Relaxed structures from a DFT study of these cases:
- Al on Ga's site with added H near the interface of amorphous HfO2 on amorphous InGa3Zn2O8
- Al on Ga's site near the interface of amorphous HfO2 on amorphous InGa3Zn2O8

They can include metastable forms and reference structures, such as a clean host or a free molecule. Learned potentials proposed many of the starting structures, and made any amorphous part.

A periodic cell (AlGa29HHf40In10O160Zn20, net moment 1 μB), relaxed in r2SCAN:
261
Lattice="11 0 0 0 11 0 0 0 25.96" pbc="T T T"
Ga 0.848 4.856 0.193
O 0.614 1.341 0.38
Ga 1.804 9.355 0.542
O 4.505 5.743 0.712
O 4.271 10.985 0.659
O 0.547 8.032 0.802
O 3.445 8.457 0.908
Zn 4.75 1.887 0.975
O 10.251 5.833 0.96
In 9.712 2.453 1.103
O 7.674 9.966 1.319
Zn 7.273 0.858 1.721
O 1.814 5.519 1.68
O 7.176 5.87 1.698
Zn 7.071 7.974 1.781
In 9.768 9.823 1.823
O 1.016 10.359 1.924
Zn 5.716 4.566 2.025
Ga 1.387 1.295 2.123
O 6.197 2.611 2.139
Ga 4.502 9.772 2.095
O 3.141 2.03 2.169
Ga 0.48 6.78 2.277
O 9.034 7.796 2.33
O 0.575 3.045 2.388
In 3.456 6.781 2.431
O 9.325 0.86 2.466
Ga 8.875 5.599 2.533
O 8.851 3.714 2.581
Zn 2.606 3.849 2.663
O 5.248 8.074 2.849
O 5.763 0.052 2.99
O 1.676 7.859 3.176
O 4.252 4.88 3.314
O 3.332 10.176 3.468
O 10.559 5.795 3.573
Zn 4.058 1.027 3.691
Zn 7.484 2.868 3.651
Ga 1.492 9.676 3.717
Ga 0.169 4.077 3.901
O 1.163 0.75 4.049
O 10.292 9.647 4.003
O 8.128 6.077 4.289
In 10.066 0.795 4.495
In 9.048 7.962 4.489
Ga 6.73 10.624 4.474
O 1.905 4.336 4.552
Ga 5.459 7.808 4.711
O 7.085 8.856 4.733
O 3.521 6.916 4.779
O 7.997 0.968 4.948
O 10.256 2.933 5.024
O 6.547 3.58 5.142
Ga 3.549 5.051 5.07
O 3.678 2.005 5.252
Ga 7.242 5.189 5.588
O 1.637 9.358 5.596
O 5.824 6.334 5.771
O 5.848 0.226 5.982
In 1.921 1.195 6.001
Ga 2.748 8.009 6.043
Zn 5.014 2.9 6.225
O 4.551 8.662 6.324
O 9.797 7.859 6.452
O 10.804 0.35 6.564
Zn 0.014 9.342 6.66
Ga 7.423 1.075 6.771
Ga 10.5 3.292 6.796
O 3.731 4.576 6.905
O 10.938 5.059 7.065
Ga 4.727 10.338 7.1
O 8.193 5.11 7.213
O 1.185 2.686 7.311
O 3.046 0.026 7.407
Zn 1.833 5.157 7.433
Ga 9.595 6.314 7.375
Zn 5.532 7.224 7.44
O 2.056 7.212 7.549
O 6.318 2.334 7.578
O 9.153 2.312 7.642
O 8.286 10.75 7.83
Ga 9.925 0.596 8.248
O 7.2 7.643 8.299
O 5.721 10.387 8.629
In 7.721 3.589 8.688
O 0.409 9.872 8.653
O 4.487 6.588 8.95
Ga 7.397 9.386 8.867
Ga 2.225 10.344 8.907
Ga 4.219 4.636 8.999
Zn 1.793 2.577 9.076
Zn 5.513 1.427 9.181
O 3.825 2.806 9.177
H 0.101 6.417 9.223
O 10.138 6.556 9.213
Ga 2.711 7.287 9.346
O 6.064 4.605 9.633
O 2.33 5.36 9.556
O 3.393 9.081 9.566
O 2.045 0.763 10.024
O 9.941 0.937 10.101
O 7.207 1.994 10.07
O 8.959 9.253 10.135
In 6.369 6.683 10.15
Ga 10.764 8.973 10.16
O 8.82 4.167 10.504
O 1.177 7.78 10.524
O 6.441 8.884 10.562
Al 9.486 5.786 10.745
Ga 4.808 9.815 10.691
O 1.041 3.092 10.773
O 4.93 0.64 10.856
Ga 8.315 0.894 11.043
Zn 0.592 0.644 11.238
In 3.455 1.985 11.237
O 8.212 6.839 11.174
Ga 1.775 4.762 11.391
Zn 7.135 3.439 11.524
O 3.535 4.056 11.612
O 10.913 5.353 11.664
Ga 7.976 8.751 11.727
O 5.152 6.683 11.855
O 0.221 9.718 11.891
In 10.193 3.144 12.039
O 7.85 10.628 12.281
O 4.39 9.299 12.392
O 8.284 2.097 12.518
Ga 4.71 5.092 12.508
Ga 1.145 8.052 12.48
O 2.088 6.366 12.776
O 2.806 0.981 12.932
O 10.964 1.355 12.925
O 6.147 4.058 12.971
Zn 5.661 8.059 13.199
O 1.314 3.81 13.301
O 10.563 7.471 13.373
O 7.562 8.198 13.409
Zn 10.344 10.441 13.483
Zn 3.419 10.238 13.649
O 9.705 4.215 13.803
Hf 0.216 5.577 13.841
Hf 7.435 0.817 14.121
Hf 1.615 2.057 14.101
O 2.079 8.631 14.081
O 4.25 5.27 14.341
Zn 8.902 7.47 14.567
O 5.75 2.022 14.738
Hf 3.155 6.956 14.71
O 8.905 10.668 14.801
Hf 5.654 4.013 15.048
O 4.894 7.963 14.985
O 0.475 10.736 15.082
O 8.513 2.147 15.337
O 1.62 5.709 15.336
O 6.104 10.614 15.272
O 3.102 2.54 15.485
O 3.259 10.626 15.53
O 7.264 5.056 15.563
O 10.031 5.987 15.586
O 0.5 2.145 15.782
Hf 9.08 4.126 15.791
Hf 9.967 0.853 16.125
Hf 4.609 0.985 16.128
O 7.922 7.875 16.192
Hf 1.546 9.462 16.167
Hf 6.149 8.873 16.438
O 2.679 7.672 16.613
O 10.966 8.117 16.721
O 5.375 3.962 17.041
O 10.933 4.123 17.013
Hf 0.659 6.215 17.067
Hf 1.846 3.008 17.165
O 10.098 10.397 17.533
O 5.955 1.222 17.622
O 5.449 7.204 17.564
O 8.415 4.294 17.702
Hf 6.82 5.649 17.8
Hf 9.115 8.509 17.762
O 9.522 1.848 17.894
O 3.49 1.869 17.882
O 4.914 9.741 17.913
O 7.469 9.71 17.918
O 2.137 10.105 17.907
O 2.158 4.854 18.003
Hf 3.66 8.103 18.442
O 1.046 1.819 18.583
O 8.21 6.857 18.695
Hf 5.271 2.856 18.808
Hf 10.044 3.664 18.883
O 10.729 5.778 18.888
O 1.635 7.538 18.996
Hf 6.395 10.954 19.23
Hf 10.051 0.438 19.278
Hf 2.657 0.514 19.326
O 6.049 4.793 19.415
O 10.113 8.445 19.559
O 3.814 6.473 19.678
O 6.909 2.112 19.802
Hf 1.764 5.647 19.922
O 4.615 0.947 19.995
O 3.245 9.437 20.101
O 8.342 10.823 20.135
O 8.832 4.532 20.241
O 0.76 10.802 20.183
O 0.707 3.928 20.318
O 4.165 3.454 20.424
Hf 9.444 6.504 20.44
O 9.836 2.109 20.475
Hf 0.946 8.786 20.524
O 6.125 9.755 20.941
O 2.345 1.624 21.141
Hf 4.727 5.332 21.174
Hf 7.62 3.259 21.292
O 0.391 6.797 21.267
O 8.045 7.696 21.319
Hf 0.543 2.324 21.535
O 2.641 5.595 21.745
Hf 8.089 9.636 21.819
Hf 4.354 9.054 21.867
O 10.255 9.491 21.934
Hf 4.198 2.021 21.998
O 6.628 4.904 21.971
O 5.282 7.188 22.013
O 2.265 8.443 22.154
O 6.216 2.145 22.502
O 9.123 5.706 22.453
O 4.206 10.974 22.519
O 4.23 3.98 22.895
Hf 7.227 6.676 22.936
O 8.69 2.819 22.956
O 0.459 3.498 23.134
Hf 1.613 6.764 23.076
O 0.411 0.949 23.23
O 7.191 8.708 23.494
O 8.656 10.768 23.499
Hf 10.651 10.163 23.747
Hf 9.632 4.4 23.887
O 3.152 1.728 24.024
O 0.298 8.206 23.957
O 4.262 8.933 24.013
Hf 7.092 2.203 24.406
O 3.092 6.365 24.396
O 0.298 5.797 24.519
O 5.786 5.965 24.452
Hf 3.907 10.873 24.555
O 6.053 0.314 24.683
Hf 1.25 2.189 24.667
O 8.479 6.556 24.714
Hf 4.123 4.484 24.782
O 1.903 10.296 24.944
O 8.01 3.931 25.074
Hf 7.48 9.965 25.152
Hf 4.63 7.46 25.342
O 5.407 3.008 25.401
Hf 10.177 7.366 25.4
O 10.653 3.502 25.533
O 2.313 3.832 25.479
O 9.591 9.417 25.515
Zn 7.189 5.5 25.799
O 8.192 1.281 25.886
O 6.285 8.383 25.954

A periodic cell (AlGa29HHf40In10O160Zn20, net moment 1 μB), relaxed in r2SCAN:
261
Lattice="11 0 0 0 11 0 0 0 25.96" pbc="T T T"
O 6.293 8.38 0.001
Ga 0.861 4.844 0.189
O 0.635 1.328 0.367
Ga 1.814 9.349 0.544
O 4.521 5.732 0.718
O 4.27 10.976 0.653
O 0.535 8.045 0.814
O 10.271 5.826 0.949
O 3.448 8.444 0.903
Zn 4.771 1.875 0.981
In 9.743 2.422 1.088
O 7.695 9.954 1.321
Zn 7.288 0.844 1.714
O 1.832 5.495 1.676
O 7.183 5.851 1.704
Zn 7.083 7.958 1.785
In 9.787 9.8 1.83
O 1.043 10.355 1.932
Ga 1.406 1.276 2.124
O 6.227 2.6 2.127
Zn 5.721 4.556 2.071
Ga 4.496 9.754 2.085
O 3.16 2.008 2.172
Ga 0.511 6.766 2.268
O 9.037 7.772 2.331
O 0.596 3.016 2.38
O 9.347 0.847 2.469
O 8.903 3.709 2.543
Ga 8.901 5.595 2.52
In 3.471 6.743 2.454
Zn 2.634 3.822 2.692
O 5.234 8.054 2.845
O 5.766 0.032 2.971
O 1.714 7.841 3.157
O 4.251 4.866 3.362
O 3.344 10.138 3.479
Zn 7.566 2.838 3.609
O 10.598 5.784 3.56
Zn 4.054 0.984 3.693
Ga 1.502 9.645 3.736
Ga 0.174 4.054 3.884
O 10.323 9.62 3.988
O 1.18 0.732 4.07
O 8.184 6.03 4.282
Ga 6.752 10.61 4.447
In 10.093 0.775 4.508
In 9.079 7.924 4.498
O 1.909 4.244 4.567
Ga 5.46 7.836 4.695
O 7.109 8.846 4.687
O 8.023 0.939 4.923
O 3.476 6.856 4.856
O 10.246 2.949 5.03
O 6.638 3.516 5.103
Ga 3.491 5.007 5.158
O 3.697 1.932 5.266
Ga 7.239 5.156 5.544
O 1.624 9.29 5.607
O 5.888 6.377 5.697
O 5.869 0.201 5.96
In 1.915 1.218 6.023
Zn 5.087 2.857 6.144
Ga 2.764 7.984 6.1
O 4.583 8.639 6.336
O 9.739 7.886 6.479
O 10.817 0.304 6.593
Ga 7.44 1.081 6.737
Zn 0.017 9.306 6.7
Ga 10.475 3.38 6.796
O 4.089 4.467 6.848
Ga 4.734 10.337 7.079
O 1.102 2.667 7.304
O 10.534 5.135 7.293
O 7.926 5.189 7.287
Zn 5.712 7.196 7.39
O 3.034 10.972 7.418
O 6.313 2.293 7.573
O 9.107 2.314 7.563
Ga 9.138 6.595 7.644
O 2.087 7.353 7.702
O 8.279 10.748 7.801
Ga 9.887 0.643 8.21
Zn 1.007 5.774 8.197
O 7.407 7.628 8.274
O 5.724 10.338 8.62
In 7.725 3.576 8.66
O 0.427 9.734 8.706
Ga 4.287 4.572 8.761
O 4.619 6.556 8.859
Ga 7.409 9.407 8.876
Ga 2.208 10.29 8.918
Zn 1.802 2.57 9.026
Zn 5.509 1.415 9.159
O 3.797 2.804 9.198
O 10.152 6.865 9.283
Ga 2.959 7.289 9.389
O 2.354 5.447 9.635
O 6.052 4.544 9.659
O 3.394 9.084 9.685
O 2.026 0.743 10.01
O 7.21 1.99 10.043
Ga 10.626 8.699 10.027
O 9.896 0.963 10.051
In 6.375 6.594 10.213
O 8.891 9.348 10.174
O 8.87 4.224 10.457
O 6.402 8.793 10.532
O 0.91 3.11 10.654
Al 9.537 5.856 10.671
O 1.262 7.713 10.662
Ga 4.833 9.81 10.742
O 4.953 0.634 10.842
H 0.901 6.807 10.81
Ga 8.286 0.866 11.027
Zn 0.507 0.518 11.128
In 3.438 1.919 11.243
O 8.212 6.833 11.204
Ga 1.746 4.611 11.38
Zn 7.093 3.437 11.46
O 0.018 5.525 11.593
O 3.474 3.974 11.708
Ga 7.925 8.75 11.742
O 5.026 6.684 11.818
O 0.142 9.633 11.86
In 10.128 3.143 11.994
O 7.733 10.63 12.272
O 8.24 2.098 12.485
Ga 4.639 5.085 12.517
O 4.421 9.343 12.452
Ga 1.103 8.168 12.678
O 10.905 1.317 12.796
O 2.759 0.951 12.948
O 6.167 4.147 12.906
O 2.091 6.486 12.941
O 1.235 3.774 13.212
Zn 5.62 8.017 13.208
O 7.52 8.172 13.42
O 10.533 7.48 13.461
Zn 10.332 10.471 13.455
O 9.68 4.28 13.734
Zn 3.46 10.263 13.734
Hf 0.246 5.586 13.847
Hf 7.375 0.81 14.101
Hf 1.473 1.982 14.073
O 2.056 8.725 14.213
O 4.302 5.29 14.38
Zn 8.833 7.37 14.579
O 5.68 2.059 14.661
Hf 3.146 6.952 14.772
O 8.917 10.691 14.758
Hf 5.791 4.063 14.988
O 4.875 7.995 15.001
O 0.57 10.955 15.056
O 8.404 2.155 15.319
O 6.092 10.647 15.276
O 1.64 5.635 15.382
O 2.907 2.449 15.482
O 7.385 5.085 15.527
O 0.198 2.401 15.632
O 10.083 5.95 15.603
O 3.301 10.62 15.617
Hf 9.2 4.064 15.794
Hf 9.916 0.9 16.098
Hf 4.574 1.07 16.109
O 7.898 7.852 16.211
Hf 1.484 9.532 16.21
Hf 6.144 8.896 16.449
O 2.62 7.69 16.644
O 10.954 8.126 16.693
O 5.419 3.947 16.963
Hf 1.791 3.056 17.136
O 10.963 4.168 17.115
Hf 0.69 6.246 17.096
O 5.441 7.202 17.535
O 10.23 10.41 17.462
O 5.922 1.228 17.602
O 8.443 4.306 17.671
Hf 9.13 8.528 17.746
Hf 6.862 5.683 17.753
O 9.474 1.849 17.876
O 3.485 1.952 17.884
O 7.534 9.79 17.857
O 2.189 10.085 17.937
O 2.195 4.865 18.024
O 4.981 9.707 17.998
O 1.021 1.767 18.467
Hf 3.656 8.119 18.452
O 8.232 6.885 18.686
Hf 5.28 2.892 18.773
Hf 10.02 3.671 18.909
O 10.737 5.808 18.916
O 1.628 7.547 19.011
Hf 10.064 0.427 19.237
Hf 6.4 10.971 19.221
Hf 2.671 0.542 19.312
O 6.049 4.83 19.354
O 10.121 8.498 19.543
O 3.814 6.503 19.69
O 6.912 2.132 19.778
Hf 1.76 5.65 19.933
O 4.62 0.958 19.981
O 3.24 9.451 20.12
O 8.358 10.831 20.123
O 8.819 4.553 20.247
O 0.769 10.834 20.179
O 0.712 3.908 20.295
O 9.852 2.097 20.444
O 4.207 3.468 20.422
Hf 9.452 6.525 20.447
Hf 0.96 8.81 20.538
O 6.141 9.779 20.944
O 2.353 1.657 21.109
Hf 4.734 5.349 21.163
Hf 7.607 3.262 21.291
O 0.394 6.816 21.277
O 8.05 7.711 21.315
Hf 0.538 2.307 21.534
O 2.644 5.593 21.747
Hf 8.101 9.651 21.814
O 6.63 4.915 21.95
Hf 4.367 9.064 21.867
O 10.277 9.494 21.936
Hf 4.205 2.031 21.991
O 5.295 7.197 22.014
O 2.275 8.45 22.166
O 6.224 2.144 22.494
O 9.128 5.719 22.454
O 4.212 10.982 22.513
O 8.702 2.821 22.934
O 4.241 3.985 22.892
Hf 7.233 6.685 22.939
O 0.463 3.495 23.12
Hf 1.624 6.768 23.083
O 0.428 0.943 23.221
O 7.209 8.71 23.494
O 8.67 10.773 23.496
Hf 10.666 10.159 23.754
Hf 9.639 4.399 23.879
O 3.159 1.727 24.011
O 0.308 8.202 23.963
O 4.281 8.934 24.013
Hf 7.102 2.193 24.402
O 3.102 6.365 24.4
O 0.306 5.792 24.514
O 5.795 5.963 24.45
Hf 3.913 10.871 24.552
O 6.062 0.308 24.681
Hf 1.262 2.19 24.658
O 8.481 6.551 24.721
Hf 4.14 4.48 24.783
O 1.91 10.284 24.938
O 8.014 3.925 25.055
Hf 7.493 9.961 25.155
Hf 4.636 7.458 25.349
O 5.417 2.994 25.391
Hf 10.182 7.357 25.4
O 10.664 3.495 25.52
O 2.324 3.828 25.464
O 9.598 9.412 25.509
Zn 7.19 5.483 25.805
O 8.207 1.269 25.877

A periodic cell (AlGa29HHf40In10O160Zn20, charge +1), relaxed in r2SCAN:
261
Lattice="11 0 0 0 11 0 0 0 25.96" pbc="T T T"
Ga 0.895 4.845 0.207
O 0.655 1.325 0.37
Ga 1.853 9.325 0.542
O 4.56 5.721 0.718
O 4.324 10.971 0.669
O 0.624 7.983 0.802
O 3.503 8.435 0.911
Zn 4.791 1.875 0.98
O 10.291 5.812 0.98
In 9.754 2.437 1.096
O 7.701 9.951 1.336
Zn 7.303 0.846 1.721
O 1.857 5.495 1.707
O 7.228 5.848 1.693
Zn 7.123 7.951 1.786
In 9.795 9.821 1.835
O 1.046 10.335 1.921
Zn 5.759 4.553 2.025
Ga 1.422 1.274 2.111
Ga 4.543 9.749 2.096
O 3.176 2.005 2.175
O 6.235 2.596 2.16
Ga 0.52 6.761 2.294
O 9.09 7.785 2.335
O 0.622 3.023 2.397
In 3.498 6.759 2.422
O 9.366 0.853 2.478
Ga 8.92 5.575 2.534
O 8.907 3.692 2.595
Zn 2.643 3.822 2.679
O 5.295 8.052 2.849
O 5.796 0.031 2.993
O 1.711 7.843 3.197
O 4.29 4.843 3.326
O 3.364 10.152 3.465
O 10.594 5.776 3.59
Zn 4.09 0.998 3.687
Zn 7.525 2.869 3.657
Ga 1.52 9.665 3.711
Ga 0.203 4.056 3.904
O 10.311 9.64 4.017
O 1.183 0.726 4.055
O 8.148 6.068 4.277
In 10.084 0.782 4.504
In 9.097 7.931 4.496
Ga 6.757 10.597 4.473
O 1.933 4.326 4.581
Ga 5.51 7.785 4.7
O 7.127 8.838 4.738
O 3.572 6.894 4.758
O 8.008 0.955 4.943
O 10.307 2.913 5.041
Ga 3.577 5.04 5.077
O 3.694 1.979 5.244
O 6.625 3.577 5.169
Ga 7.309 5.199 5.616
O 1.667 9.356 5.589
O 5.854 6.309 5.761
O 5.828 0.225 5.947
In 1.936 1.175 5.992
Ga 2.78 8 5.992
Zn 5.047 2.89 6.173
O 4.575 8.665 6.296
O 9.838 7.831 6.445
O 10.814 0.317 6.585
Ga 7.379 1.088 6.745
Zn 0.047 9.307 6.658
Ga 10.526 3.292 6.814
O 3.772 4.516 6.904
Ga 4.719 10.34 7.086
O 10.928 5.039 7.169
O 1.215 2.657 7.302
O 8.226 5.163 7.254
Zn 5.54 7.221 7.408
O 3.027 10.998 7.42
Zn 1.819 5.127 7.463
Ga 9.659 6.37 7.525
O 2.133 7.161 7.485
O 6.297 2.344 7.571
O 9.135 2.317 7.589
O 8.231 10.742 7.76
Ga 9.845 0.595 8.184
O 7.132 7.676 8.329
O 0.443 9.703 8.645
O 5.695 10.438 8.619
In 7.739 3.6 8.655
Ga 4.247 4.573 8.932
O 4.518 6.532 8.899
Ga 7.333 9.417 8.879
Ga 2.211 10.264 8.912
Zn 1.86 2.426 9.055
Zn 5.484 1.418 9.21
O 3.85 2.753 9.271
O 10.048 6.848 9.271
Ga 2.786 7.22 9.264
O 2.396 5.253 9.485
O 6.07 4.584 9.621
O 3.406 9.031 9.569
Ga 10.607 8.64 9.94
O 9.899 0.885 10.001
O 7.205 1.999 10.012
O 2.094 0.679 10.056
O 8.861 9.286 10.09
In 6.338 6.679 10.156
O 8.849 4.216 10.463
O 1.287 7.66 10.451
O 0.787 3.005 10.572
O 6.35 8.893 10.605
Al 9.5 5.856 10.666
H 0.897 6.798 10.74
Ga 4.716 9.791 10.792
O 4.968 0.615 10.944
Ga 8.304 0.911 10.986
Zn 0.529 0.524 11.111
Ga 1.619 4.519 11.179
O 8.165 6.818 11.226
In 3.481 1.923 11.383
Zn 7.086 3.497 11.449
O 0.055 5.576 11.515
O 3.338 4.016 11.713
Ga 7.92 8.705 11.702
O 5.021 6.725 11.795
O 0.086 9.559 11.764
In 10.083 3.138 12.076
O 7.984 10.604 12.247
O 8.165 2.111 12.472
Ga 4.524 5.16 12.489
O 4.242 9.347 12.494
O 10.791 1.214 12.728
O 5.99 4.095 12.819
Ga 1.012 8.275 12.788
O 2.613 1.011 12.998
O 2.029 6.68 12.966
Zn 9.896 10.491 13.14
O 1.027 3.736 13.157
Zn 5.561 8.064 13.197
O 7.461 8.242 13.418
O 10.435 7.496 13.461
O 9.47 4.507 13.581
Hf 0.241 5.608 13.797
Zn 3.387 10.347 13.822
Hf 7.239 0.825 14.089
Hf 1.263 1.935 14.183
O 1.931 8.864 14.326
O 5.471 1.964 14.416
O 4.248 5.363 14.353
Zn 8.796 7.427 14.558
Hf 3.111 7.073 14.781
O 8.832 10.668 14.755
Hf 5.634 3.98 14.893
O 4.863 8.076 15.009
O 0.56 0.204 15.249
O 10.554 2.529 15.205
O 1.661 5.687 15.309
O 6.05 10.675 15.322
O 8.06 2.119 15.364
O 2.567 2.49 15.598
Hf 9.147 4.017 15.625
O 7.185 4.983 15.574
O 10.134 5.848 15.597
O 3.255 10.73 15.704
Hf 9.752 0.898 16.067
Hf 4.612 1.152 16.144
O 7.902 7.734 16.265
Hf 1.405 9.655 16.31
Hf 6.162 8.913 16.479
O 4.988 3.345 16.663
O 2.604 7.717 16.676
O 10.957 8.09 16.683
Hf 0.736 6.204 17.038
O 0.185 4.016 17.08
Hf 2.006 3.114 17.402
O 10.351 10.41 17.45
O 8.636 4.413 17.54
O 5.463 7.207 17.499
O 5.99 1.14 17.633
Hf 7.07 5.838 17.597
Hf 9.219 8.546 17.762
O 7.62 9.815 17.8
O 9.456 1.831 17.873
O 3.515 1.807 18.007
O 2.228 10.038 18.033
O 2.33 5.005 18.05
O 5.054 9.662 18.074
Hf 3.69 8.108 18.462
O 1.016 1.752 18.562
Hf 5.374 2.836 18.726
O 8.313 6.939 18.722
Hf 10.095 3.649 18.818
O 6.123 4.715 18.877
O 10.803 5.798 18.868
O 1.692 7.584 19.092
Hf 10.169 0.451 19.227
Hf 6.49 10.945 19.252
Hf 2.749 0.47 19.411
O 10.19 8.517 19.551
O 3.887 6.507 19.748
O 7.002 2.104 19.786
Hf 1.797 5.697 19.948
O 4.72 0.936 20.057
O 8.455 10.798 20.121
O 0.79 3.914 20.244
O 8.86 4.538 20.151
O 3.317 9.457 20.178
O 0.824 10.851 20.271
O 4.375 3.488 20.408
Hf 9.511 6.483 20.43
O 9.886 2.117 20.453
Hf 0.999 8.822 20.589
O 6.225 9.756 20.986
O 2.438 1.702 21.132
Hf 4.705 5.353 21.245
Hf 7.727 3.237 21.272
O 0.421 6.808 21.303
O 8.14 7.689 21.327
Hf 0.601 2.328 21.514
O 6.669 4.919 21.799
O 2.658 5.571 21.782
Hf 8.187 9.634 21.826
Hf 4.439 9.064 21.893
Hf 4.306 2.022 21.976
O 10.338 9.479 21.979
O 5.348 7.189 22.064
O 2.328 8.435 22.204
O 9.15 5.627 22.404
O 6.304 2.159 22.506
O 4.265 10.985 22.539
O 4.282 3.978 22.905
Hf 7.287 6.654 22.903
O 8.757 2.804 22.97
O 0.508 3.498 23.118
Hf 1.654 6.769 23.113
O 0.485 0.944 23.22
O 7.296 8.673 23.508
O 8.724 10.764 23.525
Hf 10.722 10.169 23.784
Hf 9.677 4.398 23.899
O 0.343 8.2 23.996
O 4.336 8.938 24.037
O 3.21 1.734 24.057
Hf 7.162 2.18 24.41
O 5.849 5.927 24.441
O 3.152 6.351 24.408
O 0.345 5.789 24.54
Hf 3.955 10.879 24.569
O 6.112 0.298 24.691
Hf 1.3 2.192 24.657
O 8.563 6.478 24.676
Hf 4.175 4.455 24.802
O 1.95 10.279 24.953
O 8.066 3.897 25.097
Hf 7.533 9.943 25.157
Hf 4.698 7.44 25.329
O 5.465 2.989 25.416
Hf 10.215 7.353 25.423
O 10.707 3.493 25.537
O 2.36 3.829 25.497
O 9.642 9.403 25.554
Zn 7.244 5.481 25.791
O 8.248 1.259 25.908
O 6.365 8.336 25.952
